Relaxed surfaces of Ge3La4 (I-43d)

Miller indices refer to the conventional cell with roughly a = 9.4 Å. A slab's termination, or an adsorbate's site, needn't be the most stable one. Unless it was free, the lattice is the bulk crystal's, which may come from another functional.

A (100) slab (18 Ge and 24 La atoms), relaxed in r2SCAN:
42
Lattice="9.3964 0 0 0 9.3964 0 0 0 29.7346" pbc="T T F"
La 1.363 9.092 7.983
La 8.263 4.037 8.622
Ge 0.107 6.681 9.135
Ge 8.664 1.113 9.324
La 6.642 7.823 9.56
La 3.049 6.342 9.726
Ge 5.699 4.781 10.015
Ge 3.522 9.341 10.049
La 2.623 2.873 10.801
La 6.059 1.782 10.913
Ge 9.052 2.515 11.449
La 0.486 8.88 11.77
La 8.71 5.44 11.982
Ge 6.938 8.212 12.494
Ge 2.298 5.838 12.557
La 5.263 5.301 13.089
La 3.925 8.748 13.144
Ge 4.587 2.35 13.649
La 1.633 2.953 14.233
La 7.564 1.73 14.284
Ge 1.077 0 14.867
Ge 8.118 4.698 14.867
La 1.633 6.443 15.502
La 7.564 7.666 15.451
Ge 4.587 7.046 16.086
La 3.925 0.649 16.591
La 5.263 4.095 16.646
Ge 6.938 1.185 17.241
Ge 2.298 3.558 17.178
La 8.71 3.956 17.753
La 0.486 0.516 17.965
Ge 9.052 6.881 18.285
La 6.059 7.615 18.821
La 2.623 6.523 18.933
Ge 3.522 0.055 19.686
Ge 5.699 4.615 19.719
La 3.049 3.055 20.008
La 6.642 1.574 20.175
Ge 8.664 8.283 20.411
Ge 0.107 2.715 20.6
La 8.263 5.36 21.113
La 1.363 0.304 21.751

A (100) slab (18 Ge and 24 La atoms), relaxed in r2SCAN with the first 17 atoms held:
42
Lattice="9.3964 0 0 0 9.3964 0 0 0 29.176" pbc="T T F"
La 0.616 0.616 11.96
La 8.78 4.082 11.96
Ge 0 7.047 12.518
La 2.965 6.431 13.077
La 6.431 7.663 13.077
Ge 3.524 0 13.693
Ge 5.873 4.698 13.693
La 6.431 1.733 14.309
La 2.965 2.965 14.309
Ge 0 2.349 14.867
La 8.78 5.314 15.426
La 0.616 8.78 15.426
Ge 2.349 5.873 16.042
Ge 7.047 8.222 16.042
La 5.314 5.314 16.658
La 4.082 8.78 16.658
Ge 4.698 2.349 17.216
Ge 4.698 2.349 8.2
La 7.626 1.939 8.474
La 1.771 2.759 8.474
Ge 0.7 0.007 9.026
Ge 8.696 4.691 9.026
La 1.779 6.536 9.602
La 7.617 7.559 9.602
Ge 4.698 7.047 10.463
La 4.118 0.595 10.636
La 5.279 4.103 10.636
Ge 7.042 1.166 11.387
Ge 2.355 3.532 11.387
La 7.688 1.797 17.696
La 1.709 2.901 17.696
Ge 8.267 4.786 18.428
Ge 1.13 9.308 18.428
La 1.792 6.386 18.99
La 7.604 7.709 18.99
Ge 4.698 7.047 19.382
La 4.229 0.632 20.02
La 5.168 4.066 20.02
Ge 7.149 1.612 20.699
Ge 2.248 3.086 20.699
La 0.507 0.649 21.196
La 8.889 4.049 21.196

A (211) slab (18 Ge and 24 La atoms), relaxed in r2SCAN with the first 18 atoms held:
42
Lattice="8.1375 0 0 0 13.2885 0 0 0 26.7389" pbc="T T F"
La 3.713 0 11.247
La 7.782 6.644 11.247
La 5.069 9.095 11.656
La 1.001 10.837 11.656
La 2.423 3.322 12.159
La 6.492 3.322 12.159
Ge 0.678 0.831 12.638
Ge 4.747 5.814 12.638
La 2.357 7.515 13.574
Ge 7.459 9.136 13.598
Ge 3.391 10.797 13.598
La 6.426 12.417 13.574
Ge 4.747 1.661 14.077
Ge 0.678 4.983 14.077
La 2.357 0 15.083
La 6.426 6.644 15.083
La 7.782 2.451 15.492
La 3.713 4.193 15.492
La 2.541 2.012 8.036
La 6.61 4.632 8.036
La 7.95 9.818 8.49
La 3.882 10.115 8.49
Ge 5.911 7.52 8.759
Ge 1.842 12.413 8.759
Ge 4.837 2.758 9.635
Ge 0.769 3.886 9.635
La 7.626 0.796 9.797
La 3.558 5.848 9.797
Ge 1.979 8.406 10.158
Ge 6.047 11.527 10.158
La 1.07 9.915 16.277
La 5.139 10.018 16.277
Ge 3.35 7.335 16.43
Ge 7.419 12.597 16.43
Ge 2.113 2.466 17.327
Ge 6.181 4.178 17.327
La 4.927 1.049 17.474
La 0.858 5.595 17.474
Ge 7.29 8.084 17.703
Ge 3.221 11.848 17.703
La 1.01 0.101 18.689
La 5.079 6.543 18.689

A (310) slab (24 Ge and 32 La atoms), relaxed in r2SCAN with the first 25 atoms held:
56
Lattice="9.3964 0 0 -4.6982 14.857 0 0 0 27.1723" pbc="T T F"
La 0.616 2.192 11.924
Ge -2.349 7.8 11.906
Ge 0 11.514 11.906
La 4.082 7.039 12.241
La 1.733 14.467 12.241
La 4.082 3.361 12.313
Ge 1.175 5.2 12.277
La -2.965 10.789 12.313
Ge 7.047 2.6 12.649
La 0.616 8.208 12.63
Ge 4.698 13.743 12.649
La -1.733 14.078 13.41
Ge 3.524 9.657 13.763
La 7.663 5.236 14.116
Ge 2.349 1.857 14.877
Ge 4.698 5.571 14.877
La 0.616 11.107 14.895
La 8.78 1.096 15.212
La 6.431 8.525 15.212
Ge 1.175 14.114 15.249
La 1.733 4.847 15.285
La 4.082 12.275 15.285
La 5.314 2.265 15.602
Ge 0 7.8 15.62
Ge -2.349 11.514 15.62
Ge -1.219 6.881 8.188
La 2.982 2.408 8.396
La 5.372 8.075 8.929
Ge 0.185 2.714 9.041
La 1.572 5.664 9.225
Ge 2.285 13.847 9.263
La 6.609 1.936 9.375
La -0.515 9.372 9.398
Ge -3.158 11.192 9.368
La -0.576 13.034 9.377
Ge 4.572 4.69 9.572
La -4.179 14.126 9.616
Ge 2.458 8.458 9.955
La 7.594 5.169 10.453
Ge 3.499 0.731 10.769
La 2.986 11.203 10.99
La 2.944 8.097 16.494
Ge 8.155 3.7 16.822
La -1.778 14.246 17.007
Ge 2.329 10.828 17.677
La 5.217 5.213 17.878
La -0.647 9.923 17.863
Ge 4.674 14.584 17.975
La 1.898 2.543 18.107
La -0.565 6.266 18.178
Ge 6.233 8.184 18.231
La 1.758 13.714 18.159
Ge 2.287 5.474 18.271
La 5.192 11.065 18.421
Ge 4.819 1.553 18.504
La 7.642 2.008 19.151

A (321) slab (30 Ge and 40 La atoms), relaxed in r2SCAN with the first 29 atoms held:
70
Lattice="8.1375 0 0 -2.7125 20.2986 0 0 0 29.5134" pbc="T T F"
Ge 0.678 15.043 12.23
La 5.069 6.489 12.513
La 3.713 16.638 12.513
La 1.001 8.2 12.843
Ge 4.747 3.081 12.858
La 3.713 10.684 12.904
Ge 2.034 19.03 13.486
Ge 0.678 1.994 14.114
La 2.357 4.575 14.098
La -0.356 17.209 14.16
Ge -0.678 6.162 14.427
Ge 0.678 11.237 14.427
La -1.646 13.774 14.427
La 2.423 13.774 14.427
Ge 3.391 7.793 14.741
La 6.426 9.389 15.025
La 5.069 19.538 15.025
La 3.713 0.95 15.354
La 6.426 3.435 15.415
Ge 4.747 16.13 15.369
Ge 4.747 11.78 15.997
Ge 0.678 15.043 16.625
La 2.357 17.624 16.61
La 2.357 9.959 16.671
Ge 3.391 3.987 16.939
La 1.067 6.525 16.939
La 5.136 6.525 16.939
Ge -0.678 19.211 16.939
Ge 6.103 0.544 17.253
La 6.59 2.786 8.183
La 4.877 19.24 9.137
Ge 4.898 0.608 9.445
Ge 5.874 5.506 9.398
Ge 3.568 16.492 9.372
La -0.178 7.82 9.555
La 3.882 8.085 9.611
Ge 0.622 1.89 9.816
La 3.519 3.576 10.018
La 2.531 13.736 10.09
Ge 1.833 10.247 10.313
La -1.834 15.509 10.441
La 1.178 18.078 10.474
Ge 2.022 6.079 10.954
Ge 6.086 9.154 11.546
La -0.373 4.227 11.648
La -0.441 11.735 11.631
Ge -1.908 18.382 11.754
La 2.423 0.71 11.898
La 6.523 0.796 11.979
Ge 4.76 13.475 11.993
La 1.003 2.058 17.46
La -0.344 12.251 17.472
Ge -0.744 9.047 17.84
La 3.741 14.005 17.844
La -1.705 16.437 17.854
Ge 7.443 4.521 18.325
Ge 3.123 7.769 19.027
La 5.127 2.724 19.075
La 4.906 10.463 19.146
Ge 2.144 11.901 19.303
Ge 3.415 16.95 19.406
La 1.102 19.345 19.479
La 5.393 19.45 19.507
La 1.966 4.709 19.738
Ge 6.201 13.569 19.651
La 0.871 14.937 19.986
Ge 2.426 1.676 20.071
La 0.975 9.354 20.198
Ge -0.823 17.393 20.703
La 5.136 15.66 21.415

A (332) slab (36 Ge and 48 La atoms), relaxed in r2SCAN with the first 32 atoms held:
84
Lattice="13.2885 0 0 0 15.5822 0 0 0 28.9731" pbc="T T F"
La 9.966 5.178 12.566
La 3.322 12.969 12.566
La 4.193 3.693 12.828
La 9.095 11.484 12.828
Ge 4.983 0.354 13.091
La 0 2.311 13.14
Ge 8.305 8.145 13.091
La 0 10.102 13.14
Ge 4.153 6.729 13.341
Ge 9.136 14.52 13.341
Ge 7.475 3.896 13.842
La 0.871 5.817 13.83
Ge 5.814 11.687 13.842
La 12.417 13.608 13.83
La 9.966 1.637 14.569
La 3.322 9.428 14.569
La 2.451 0.151 14.832
La 10.837 7.942 14.832
Ge 11.627 4.604 15.094
La 6.644 6.56 15.143
Ge 1.661 12.395 15.094
La 6.644 14.351 15.143
Ge 2.492 3.187 15.345
Ge 10.797 10.978 15.345
Ge 12.458 0.354 15.846
La 5.773 2.276 15.833
Ge 0.831 8.145 15.846
La 7.515 10.067 15.833
La 3.322 5.887 16.572
La 9.966 13.678 16.572
La 9.095 4.401 16.835
La 4.193 12.192 16.835
La 5.855 0.279 8.133
La 7.434 8.07 8.133
La 3.774 4.653 8.68
La 9.515 12.444 8.68
La 8.843 3.027 8.988
La 4.446 10.819 8.988
Ge 4.815 7.447 9.163
Ge 8.474 15.238 9.163
Ge 9.28 6.038 9.359
Ge 4.008 13.83 9.359
Ge 5.828 2.885 9.756
Ge 7.46 10.676 9.756
La 12.313 4.994 9.974
La 0.975 12.785 9.974
La 3.196 0.942 10.662
La 10.093 8.733 10.662
Ge 1.826 4.108 10.877
La 2.325 7.367 10.927
Ge 11.463 11.899 10.877
La 10.964 15.158 10.927
La 6.676 5.782 11.249
La 6.613 13.573 11.249
Ge 10.78 2.586 11.255
Ge 2.509 10.377 11.255
La 7.538 1.478 11.933
Ge 12.474 7.358 11.862
La 5.751 9.269 11.933
Ge 0.814 15.149 11.862
Ge 8.381 0.916 17.037
Ge 4.908 8.707 17.037
La 0.005 3.086 17.086
La 13.284 10.877 17.086
Ge 9.033 7.579 17.269
Ge 4.255 15.37 17.269
Ge 5.907 4.631 17.634
Ge 7.382 12.422 17.634
La 12.229 6.619 18.038
La 1.059 14.41 18.038
La 3.322 2.624 18.625
La 9.966 10.415 18.625
La 11.029 0.849 18.872
La 6.605 7.156 18.897
La 2.259 8.64 18.872
La 6.684 14.947 18.897
Ge 1.657 5.322 18.975
Ge 11.631 13.113 18.975
Ge 11.007 3.869 19.089
Ge 2.281 11.66 19.089
Ge 0.776 1.359 19.628
Ge 12.512 9.15 19.628
La 13.265 3.849 20.878
La 0.023 11.64 20.878

A (411) slab (30 Ge and 40 La atoms), relaxed in r2SCAN with the first 28 atoms held:
70
Lattice="13.2885 0 0 -6.6443 14.0946 0 0 0 27.0582" pbc="T T F"
Ge -4.153 12.529 11.446
La 6.644 3.748 11.487
La 3.322 5.238 12.013
Ge 5.814 7.047 12
La 10.837 2.554 12.25
La 7.515 9.602 12.25
Ge 4.983 11.354 12.277
Ge -2.492 8.613 12.553
La 6.644 13.928 12.594
La 3.322 1.323 13.121
Ge 0.831 3.132 13.107
La -0.871 5.687 13.357
Ge 1.661 7.439 13.384
La 2.451 12.734 13.357
Ge 9.136 4.698 13.661
La 0 10.012 13.701
La -3.322 11.502 14.228
Ge -0.831 13.312 14.214
La 7.515 1.771 14.464
Ge 4.983 3.524 14.491
La 4.193 8.819 14.464
Ge 10.797 0.783 14.768
La 6.644 6.097 14.809
La -3.322 7.587 15.335
Ge 7.475 9.396 15.322
La 2.451 4.904 15.572
La 5.773 11.951 15.572
Ge -4.983 13.703 15.599
La 4.499 4.118 8.072
Ge 7.331 4.692 8.743
La 9.845 3.025 8.877
La 5.894 7.282 8.998
La 2.286 0.212 9.111
Ge 8.22 9.179 9.23
Ge 2.797 6.326 9.256
Ge 12.524 0.691 9.605
La 6.643 11.642 9.561
La 3.263 13.011 9.924
La 0.819 3.424 10.04
La -2.499 10.349 10.128
Ge -1.652 5.044 10.204
Ge 3.961 2.302 10.299
La 0.141 7.55 10.392
Ge 0.78 10.926 10.711
La 9.153 6.536 11.032
La 3.267 9.045 10.991
Ge 8.405 1.141 11.11
La -0.82 13.571 11.199
La -0.007 2.186 15.866
Ge 2.452 11.005 15.969
Ge -0.676 5.458 16.371
Ge -1.636 9.872 16.353
La 4.223 0.949 16.628
La 0.803 8.097 16.579
La 9.954 3.706 16.654
Ge 3.991 7.223 17.091
La -0.118 12.44 17.098
Ge 7.43 1.413 17.398
Ge 8.063 5.855 17.508
La 3.442 13.969 17.59
La -4.179 11.067 17.702
La 5.713 4.043 17.803
Ge 2.453 2.975 17.926
La 6.619 8.34 18.031
La 3.513 9.914 18.482
Ge 5.971 11.473 18.529
Ge 11.877 2.011 18.612
La 1.038 0.218 18.865
Ge -2.653 13.137 18.878
La 0.159 4.392 19.02
